Relaxed structures from a DFT study of randomly placed O atoms on N sites in Ta2N (P-3m1); 6.1 per 100 lattice sites, or 18% of the N sites

They can include metastable forms, forms that only their symmetry keeps from distorting, and reference structures, such as a clean host or a free molecule. Many lattices were held, and may come from another functional. Learned potentials proposed many of the starting structures, and made any amorphous part.

A periodic cell (54 N, 12 O and 132 Ta atoms), relaxed in PBEsol with the lattice free:
198
Lattice="6.4363 -5.4772 11.1164 9.014 10.6402 0.2356 -6.3582 7.1938 9.4679" pbc="T T T"
N 0.01 -0.005 0.023
Ta -0.062 1.809 1.269
Ta 5.925 7.14 1.523
Ta 7.432 9.79 1.521
Ta 2.872 1.837 1.555
Ta 4.403 4.535 1.559
Ta 0.563 3.2 3.614
Ta 2.088 5.832 3.679
Ta 3.595 8.493 3.671
Ta 5.111 11.144 3.669
Ta 1.958 0.6 3.878
Ta 3.507 3.286 3.891
Ta 5.018 5.914 3.93
Ta 6.527 8.564 3.917
Ta 8.057 11.198 3.911
Ta 6.402 3.34 4.196
Ta 7.935 5.984 4.173
Ta 9.464 8.617 4.161
N -0.995 2.359 4.936
N 0.506 4.971 4.937
N 2.015 7.642 4.94
N 3.529 10.301 4.939
N 5.052 12.951 4.956
O 1.901 2.424 5.193
N 3.411 5.064 5.198
N 4.933 7.72 5.183
N 6.454 10.361 5.173
N 7.863 7.784 5.433
N 9.387 10.439 5.423
N 3.269 -0.112 5.452
N 4.786 2.5 5.459
N 6.342 5.145 5.455
N 7.743 2.567 5.704
N 9.262 5.216 5.697
N 10.79 7.845 5.687
Ta -1.094 4.153 6.2
Ta 0.422 6.803 6.207
Ta 1.939 9.447 6.211
Ta 3.468 12.099 6.233
Ta 5.008 14.718 6.294
Ta 4.86 9.523 6.448
Ta 6.397 12.164 6.444
Ta 0.275 1.574 6.495
Ta 1.822 4.261 6.503
Ta 3.342 6.879 6.459
Ta 1.689 -0.979 6.707
Ta 4.741 4.301 6.721
Ta 6.262 6.945 6.709
Ta 7.784 9.587 6.689
Ta 3.229 1.655 6.779
Ta 4.617 -0.905 6.953
Ta 6.142 1.728 6.971
Ta 7.672 4.365 6.969
Ta 9.195 7.015 6.957
Ta 10.601 4.438 7.205
Ta 12.129 7.078 7.203
Ta -3.359 5.463 8.379
Ta -1.827 8.073 8.393
Ta -0.297 10.756 8.351
Ta 1.223 13.379 8.453
Ta 2.751 16.03 8.465
Ta -1.987 2.887 8.553
Ta -0.443 5.576 8.605
Ta 1.052 8.181 8.561
Ta 2.62 10.843 8.617
Ta 4.158 13.453 8.675
Ta 2.416 5.626 8.846
Ta 3.982 8.299 8.837
Ta 5.482 10.912 8.824
Ta 0.941 3.008 8.855
Ta 8.426 10.986 9.04
Ta 2.286 0.431 9.078
Ta 3.822 3.077 9.134
Ta 5.341 5.714 9.127
Ta 6.86 8.332 9.067
Ta 3.706 -2.17 9.324
Ta 5.264 0.512 9.332
Ta 6.758 3.14 9.371
Ta 8.27 5.795 9.36
Ta 9.786 8.436 9.365
Ta 6.643 -2.07 9.642
Ta 8.163 0.558 9.625
Ta 9.684 3.213 9.615
Ta 11.201 5.854 9.61
N -3.396 7.24 9.717
O -1.854 9.909 9.71
N -0.362 12.494 9.727
N 1.155 15.179 9.729
O -2.02 4.662 9.934
Ta 14.128 5.934 9.867
N -0.494 7.383 9.943
O 0.989 9.933 9.946
N 2.54 12.604 9.951
N 4.107 15.248 9.951
O -0.685 2.162 10.161
N 0.818 4.785 10.164
O 2.368 7.482 10.169
N 3.901 10.055 10.166
N 5.511 12.678 10.174
N 2.235 2.194 10.391
N 3.744 4.904 10.393
N 5.27 7.523 10.385
O 6.829 10.171 10.395
O 3.636 -0.344 10.635
N 5.151 2.285 10.634
N 6.681 4.941 10.631
N 8.186 7.607 10.619
N 9.711 10.248 10.626
N 5.026 -2.876 10.889
N 6.531 -0.27 10.893
N 8.092 2.368 10.886
N 9.603 5.017 10.877
N 11.134 7.673 10.866
Ta -5.002 6.406 10.975
N 8.008 -2.845 11.138
N 9.509 -0.225 11.132
N 11.018 2.436 11.134
N 12.532 5.093 11.129
Ta 2.5 14.409 11.23
Ta -2.083 6.522 11.265
Ta -0.578 9.122 11.32
Ta 0.969 11.795 11.275
Ta -0.713 3.955 11.538
Ta 0.768 6.571 11.489
Ta 2.34 9.241 11.545
Ta 3.876 11.849 11.454
Ta 5.392 14.459 11.502
Ta 0.667 1.372 11.712
Ta 2.171 4.015 11.659
Ta 3.701 6.657 11.725
Ta 5.199 9.284 11.712
Ta 6.754 11.941 11.77
Ta 3.567 1.481 11.95
Ta 5.084 4.112 11.897
Ta 6.601 6.747 11.897
Ta 8.167 9.375 11.953
Ta 6.483 1.534 12.15
Ta 8.016 4.169 12.148
Ta 9.521 6.83 12.138
Ta 4.972 -1.109 12.22
Ta 11.028 9.452 12.175
Ta 7.892 -1.044 12.377
Ta 9.429 1.59 12.398
Ta 10.942 4.243 12.392
Ta 12.452 6.903 12.385
Ta -2.998 5.257 13.65
Ta -1.474 7.888 13.671
Ta -0.093 5.329 13.84
Ta 1.447 7.959 13.9
Ta 2.976 10.605 13.896
Ta 4.503 13.237 13.883
Ta 2.823 5.43 14.017
Ta 1.297 2.74 14.069
Ta 4.352 8.052 14.114
Ta 5.874 10.689 14.071
Ta 7.416 13.32 14.14
Ta 2.687 0.236 14.3
Ta 4.192 2.834 14.289
Ta 5.738 5.512 14.283
Ta 7.248 8.105 14.293
Ta 8.8 10.782 14.266
Ta 10.165 8.184 14.527
Ta 4.078 -2.345 14.573
Ta 5.589 0.29 14.568
Ta 7.106 2.94 14.556
Ta 8.621 5.585 14.552
N -1.644 4.486 15.167
N -0.138 7.105 15.17
N -0.268 1.894 15.401
O 1.271 4.572 15.4
N 2.77 7.156 15.4
N 4.326 9.837 15.407
N 5.835 12.448 15.406
N 2.608 2.038 15.617
O 4.099 4.651 15.618
N 5.671 7.284 15.62
O 7.243 9.922 15.633
N 3.974 -0.553 15.836
N 5.518 2.113 15.828
N 7.02 4.734 15.83
N 8.577 7.423 15.842
O 10.077 10.005 15.86
Ta -0.356 3.699 16.719
Ta 1.18 6.393 16.72
Ta 2.724 8.991 16.682
Ta 4.094 6.468 16.948
Ta 1.041 1.191 16.956
Ta 2.551 3.79 16.989
Ta 5.613 9.062 16.957
Ta 7.162 11.738 16.96
Ta 3.935 1.253 17.108
Ta 6.996 6.525 17.123
Ta 5.476 3.878 17.159
Ta 8.529 9.143 17.236
Ta 1.7 2.543 19.346
Ta 3.195 5.196 19.279
Ta 4.74 7.816 19.338
Ta 6.25 10.473 19.339

A periodic cell (54 N, 12 O and 132 Ta atoms), relaxed in PBEsol with the lattice free:
198
Lattice="10.4296 8.0857 0.4738 -3.4563 7.2922 9.697 7.8267 -8.0194 11.2963" pbc="T T T"
Ta 1.34 -0.781 1.507
Ta 2.865 1.855 1.551
Ta 4.413 4.545 1.55
Ta 8.84 7.243 1.737
Ta 7.318 4.62 1.796
Ta 0.556 3.214 3.675
Ta 1.926 0.642 3.906
Ta 3.462 3.272 3.882
Ta 5.019 5.96 3.887
Ta 6.51 8.587 3.869
Ta 3.339 -1.924 4.126
Ta 7.891 6.001 4.108
Ta 9.452 8.683 4.097
Ta 4.881 0.716 4.163
Ta 6.397 3.355 4.182
Ta 9.33 3.433 4.386
Ta 10.819 6.092 4.382
N 0.542 5.018 4.959
N 1.89 2.456 5.182
O 3.398 5.122 5.194
N 4.933 7.726 5.202
N 3.281 -0.128 5.405
N 4.797 2.551 5.424
N 6.31 5.183 5.427
O 7.852 7.825 5.432
N 9.389 10.442 5.43
N 4.688 -2.691 5.635
N 9.23 5.269 5.639
N 10.741 7.889 5.644
N 6.253 -0.054 5.654
N 7.756 2.575 5.651
N 10.666 2.623 5.874
N 12.184 5.317 5.859
Ta -1.062 4.157 6.25
Ta 0.292 1.597 6.454
Ta 1.81 4.223 6.518
Ta 4.89 9.53 6.467
Ta 3.382 6.9 6.565
Ta 3.222 1.681 6.678
Ta 6.242 6.951 6.75
Ta 4.753 4.318 6.753
Ta 7.814 9.627 6.763
Ta 4.636 -0.891 6.905
Ta 6.158 1.752 6.907
Ta 7.661 4.404 6.916
Ta 9.197 7.037 6.979
Ta 10.589 4.486 7.122
Ta 12.114 7.124 7.131
Ta 6.029 -3.461 7.158
Ta 7.547 -0.842 7.204
Ta 9.079 1.858 7.189
Ta 12.001 1.938 7.422
Ta 13.524 4.56 7.368
Ta 10.453 -0.756 7.485
Ta 1.059 8.179 8.622
Ta -0.471 5.563 8.655
Ta 5.515 10.956 8.849
Ta 0.935 2.991 8.884
Ta 2.446 5.642 8.905
Ta 3.972 8.266 8.861
Ta 7.033 13.585 8.892
Ta 2.338 0.456 9.049
Ta 3.84 3.084 9.055
Ta 5.374 5.721 9.129
Ta 6.907 8.367 9.137
Ta 8.424 11.007 9.129
Ta 3.709 -2.098 9.284
Ta 5.21 0.499 9.28
Ta 6.8 3.175 9.287
Ta 8.328 5.789 9.349
Ta 9.828 8.445 9.292
Ta 9.665 3.247 9.51
Ta 11.214 5.865 9.473
Ta 6.594 -2.031 9.567
Ta 8.138 0.604 9.581
Ta 12.603 3.334 9.72
N -3.454 7.289 9.698
Ta 8.02 -4.608 9.813
Ta 9.546 -1.987 9.825
Ta 11.056 0.653 9.776
N -0.521 7.368 9.935
O 1.047 10.017 9.932
Ta 12.477 -1.897 10.047
Ta 15.496 3.414 10.049
Ta 13.972 0.778 10.057
N 0.86 4.795 10.164
N 2.387 7.49 10.171
O 3.867 10.089 10.17
N 5.436 12.724 10.171
N 2.285 2.221 10.383
N 3.802 4.849 10.388
N 5.305 7.55 10.398
N 6.808 10.168 10.39
N 8.372 12.806 10.406
N 3.602 -0.338 10.605
O 5.182 2.301 10.605
N 6.713 4.94 10.608
N 8.28 7.593 10.615
N 9.788 10.215 10.62
N 4.99 -2.884 10.842
N 6.527 -0.218 10.834
N 8.102 2.396 10.841
O 11.184 7.638 10.848
N 9.7 5.021 10.851
N 6.422 -5.444 11.071
N 7.935 -2.803 11.074
N 9.482 -0.157 11.079
O 11.027 2.532 11.077
O 12.521 5.159 11.093
N 9.393 -5.384 11.298
N 10.901 -2.763 11.309
N 12.391 -0.053 11.307
N 13.875 2.604 11.311
Ta -0.706 3.936 11.432
Ta 0.808 6.602 11.443
N 13.82 -2.69 11.542
N 15.324 -0.001 11.542
Ta 2.321 9.234 11.539
Ta 2.213 4.031 11.654
Ta 3.726 6.688 11.656
Ta 5.253 9.326 11.718
Ta 6.781 11.958 11.671
Ta 3.571 1.449 11.929
Ta 5.139 4.131 11.921
Ta 6.662 6.765 11.871
Ta 8.18 9.395 11.868
Ta 4.952 -1.086 12.116
Ta 8.057 4.187 12.101
Ta 6.532 1.54 12.17
Ta 9.57 6.8 12.159
Ta 11.122 9.491 12.168
Ta 6.35 -3.648 12.349
Ta 7.874 -0.993 12.34
Ta 9.4 1.617 12.392
Ta 9.298 -3.577 12.549
Ta 10.953 4.285 12.46
Ta 12.494 6.935 12.463
Ta 7.776 -6.217 12.565
Ta 10.826 -0.928 12.566
Ta 12.344 1.723 12.643
Ta 13.872 4.359 12.654
Ta 13.734 -0.842 12.8
Ta 15.241 1.811 12.803
Ta 4.347 8.082 14.027
Ta 1.302 2.803 14.067
Ta 2.828 5.44 14.07
Ta 4.191 2.887 14.249
Ta 7.279 8.174 14.206
Ta 2.676 0.239 14.336
Ta 5.73 5.495 14.257
Ta 8.794 10.795 14.296
Ta 5.605 0.289 14.503
Ta 7.145 2.975 14.498
Ta 8.639 5.574 14.498
Ta 10.187 8.262 14.504
Ta 8.511 0.398 14.722
Ta 7 -2.241 14.758
Ta 10.019 3.046 14.785
Ta 11.561 5.695 14.821
Ta 9.896 -2.181 14.888
Ta 11.46 0.496 14.96
Ta 12.973 3.111 15.025
Ta 14.505 5.76 15.021
Ta 15.892 3.201 15.223
N 2.651 2.046 15.592
N 4.17 4.662 15.58
O 5.731 7.325 15.578
N 4.025 -0.515 15.833
O 5.537 2.121 15.813
N 7.044 4.781 15.809
O 8.542 7.374 15.82
N 10.129 10.037 15.812
N 5.424 -3.095 16.041
N 6.948 -0.433 16.041
N 8.432 2.17 16.041
N 9.957 4.872 16.06
N 11.478 7.493 16.072
O 9.871 -0.429 16.267
N 11.364 2.272 16.276
N 12.924 4.923 16.295
N 14.324 2.327 16.506
Ta 3.937 1.254 17.144
Ta 5.483 3.941 17.137
Ta 5.369 -1.299 17.316
Ta 8.381 4.002 17.31
Ta 11.467 9.284 17.341
Ta 6.891 1.339 17.363
Ta 9.927 6.642 17.394
Ta 11.316 4.095 17.545
Ta 8.256 -1.232 17.579
Ta 9.789 1.454 17.568
Ta 12.846 6.721 17.568
Ta 14.268 4.141 17.786
Ta 5.968 0.114 19.727
Ta 7.492 2.752 19.677
Ta 10.419 2.858 19.866
Ta 11.937 5.489 19.966
Ta 13.457 8.133 19.974

A periodic cell (54 N, 12 O and 132 Ta atoms), relaxed in PBEsol with the lattice free:
198
Lattice="-4.9808 4.6409 9.7057 -10.7804 -7.859 -5.676 3.3927 -10.7416 11.0944" pbc="T T T"
Ta -11.712 -7.316 -1.972
Ta -10.334 -9.868 -1.822
Ta -7.284 -4.604 -1.808
Ta -8.767 -7.261 -1.749
N -11.795 -5.498 -0.696
N -10.354 -8.112 -0.479
N -8.824 -5.453 -0.477
O -8.958 -10.624 -0.249
N -7.412 -8.041 -0.237
O -5.932 -5.407 -0.237
N -4.468 -2.676 -0.235
Ta -10.432 -6.293 0.787
Ta -8.937 -3.65 0.775
Ta -9.029 -8.83 1.075
Ta -7.539 -6.234 1.074
Ta -6.021 -3.531 1.077
Ta -3.129 -3.466 1.269
Ta -1.6 -0.832 1.33
Ta -7.678 -11.415 1.35
Ta -6.15 -8.759 1.369
Ta -4.609 -6.113 1.367
Ta -11.283 -2.291 2.911
Ta -12.801 -4.925 2.978
Ta -9.87 -4.894 3.147
Ta -8.325 -2.211 3.149
Ta -11.388 -7.507 3.193
Ta -8.476 -7.424 3.442
Ta -6.959 -4.78 3.45
Ta -10.003 -10.079 3.45
Ta -5.417 -2.155 3.466
Ta -3.87 0.474 3.486
Ta -8.617 -12.627 3.63
Ta -7.08 -9.999 3.716
Ta -5.549 -7.351 3.712
Ta -4.014 -4.716 3.694
Ta -2.463 -2.092 3.696
Ta -7.221 -15.21 3.863
Ta -5.657 -12.543 3.888
Ta -2.603 -7.286 3.943
Ta -1.076 -4.646 3.916
Ta -4.142 -9.924 3.96
N -12.841 -3.127 4.235
N -11.454 -5.698 4.455
O -9.937 -3.064 4.461
N -8.407 -0.442 4.477
N -10.063 -8.28 4.713
N -8.553 -5.596 4.711
N -7.041 -2.98 4.714
N -5.467 -0.353 4.746
N -10.175 -13.475 4.957
N -8.657 -10.865 4.965
N -7.151 -8.19 4.968
N -5.612 -5.542 4.958
N -4.067 -2.913 4.968
N -2.523 -0.291 4.976
O -7.279 -13.4 5.2
N -5.751 -10.775 5.212
N -4.216 -8.119 5.209
N -2.675 -5.478 5.2
N -1.097 -2.85 5.194
N -5.903 -15.917 5.419
N -4.381 -13.331 5.439
N -2.811 -10.695 5.45
N 0.256 -5.392 5.441
N -1.276 -8.043 5.455
Ta -14.451 -3.964 5.516
Ta -12.922 -1.331 5.514
Ta -13.056 -6.538 5.725
Ta -11.545 -3.916 5.77
Ta -9.978 -1.245 5.792
Ta -11.657 -9.111 5.985
Ta -10.131 -6.465 5.966
Ta -8.593 -3.827 6.037
Ta -7.072 -1.185 6.002
Ta -5.523 1.436 6.033
Ta -10.262 -11.675 6.217
Ta -8.725 -9.039 6.245
Ta -7.214 -6.375 6.225
Ta -5.689 -3.739 6.22
Ta -4.119 -1.124 6.244
Ta -2.581 1.506 6.254
Ta -8.878 -14.25 6.508
Ta -7.33 -11.574 6.524
Ta -5.82 -8.948 6.487
Ta -4.282 -6.315 6.466
Ta -2.723 -3.684 6.466
Ta -1.172 -1.066 6.467
Ta -7.475 -16.789 6.698
Ta -4.414 -11.528 6.707
Ta -2.884 -8.881 6.711
Ta -1.35 -6.244 6.721
Ta -5.929 -14.168 6.772
Ta 0.172 -3.632 6.755
Ta -3.014 -14.099 6.921
Ta -1.462 -11.458 6.929
Ta 0.066 -8.815 6.937
Ta 1.587 -6.176 6.938
Ta -13.932 -7.809 8.132
Ta -12.376 -5.155 8.092
Ta -10.871 -2.544 8.104
Ta -9.349 0.148 8.151
Ta -9.468 -5.086 8.31
Ta -12.527 -10.355 8.421
Ta -11.024 -7.739 8.369
Ta -7.924 -2.427 8.401
Ta -6.473 0.214 8.429
Ta -4.963 2.864 8.436
Ta -11.142 -12.912 8.589
Ta -8.106 -7.651 8.619
Ta -6.562 -4.984 8.571
Ta -5.081 -2.346 8.598
Ta -9.621 -10.27 8.654
Ta -3.55 0.286 8.65
Ta -3.664 -4.924 8.802
Ta -2.118 -2.265 8.837
Ta -9.739 -15.51 8.857
Ta -8.206 -12.818 8.855
Ta -6.693 -10.191 8.906
Ta -5.186 -7.588 8.859
Ta -6.801 -15.419 9.14
Ta -5.297 -12.771 9.131
Ta -3.796 -10.108 9.069
Ta -2.278 -7.473 9.133
Ta -0.759 -4.845 9.135
Ta -2.397 -12.715 9.3
Ta -0.873 -10.02 9.254
Ta 0.64 -7.403 9.351
Ta 0.501 -12.628 9.539
Ta 2.044 -9.947 9.539
N -12.6 -8.503 9.691
O -11.04 -5.886 9.695
O -9.549 -3.32 9.7
N -8.081 -0.655 9.704
N -6.546 2.034 9.7
N -11.18 -11.137 9.921
N -9.686 -8.421 9.925
O -8.163 -5.791 9.94
N -6.628 -3.25 9.94
N -5.119 -0.588 9.924
N -3.616 2.087 9.917
N -2.218 -0.503 10.144
O -9.802 -13.677 10.172
N -8.289 -11.035 10.166
N -6.773 -8.34 10.174
O -5.27 -5.746 10.181
O -3.754 -3.158 10.159
N -6.911 -13.613 10.391
N -5.329 -10.956 10.397
N -3.853 -8.318 10.4
N -2.39 -5.657 10.397
N -0.847 -3.055 10.393
N -3.942 -13.558 10.617
O -2.407 -10.871 10.624
N -0.934 -8.289 10.626
O 0.41 -10.816 10.855
N 1.975 -8.169 10.855
N 3.331 -10.726 11.088
Ta -11.265 -9.312 11.192
Ta -6.708 -1.411 11.2
Ta -5.198 1.241 11.193
Ta -9.752 -6.681 11.298
Ta -8.203 -4.023 11.305
Ta -8.364 -9.216 11.437
Ta -9.863 -11.849 11.485
Ta -6.849 -6.605 11.54
Ta -5.338 -3.954 11.535
Ta -3.788 -1.305 11.475
Ta -8.453 -14.466 11.719
Ta -6.944 -11.808 11.653
Ta -5.432 -9.157 11.661
Ta -3.904 -6.533 11.734
Ta -2.391 -3.894 11.735
Ta -4.031 -11.753 11.93
Ta -2.516 -9.05 11.943
Ta -1.008 -6.442 11.895
Ta -1.123 -11.663 12.231
Ta 0.396 -8.982 12.18
Ta -10.816 -13.092 13.852
Ta -9.274 -10.475 13.86
Ta -7.744 -7.851 13.865
Ta -6.191 -5.216 13.895
Ta -4.667 -2.569 13.879
Ta -6.349 -10.411 14.067
Ta -4.804 -7.784 14.091
Ta -3.257 -5.141 14.111
Ta -3.411 -10.336 14.322
Ta -1.866 -7.703 14.335
N -7.92 -11.274 15.347
N -6.397 -8.621 15.359
N -4.848 -5.984 15.383
N -3.324 -3.329 15.376
N -3.46 -8.542 15.606
N -1.894 -5.903 15.61
N -0.53 -8.455 15.858
Ta -5.06 -9.373 16.869
Ta -3.501 -6.748 16.882
Ta -1.98 -4.108 16.871
Ta -0.616 -6.689 17.171
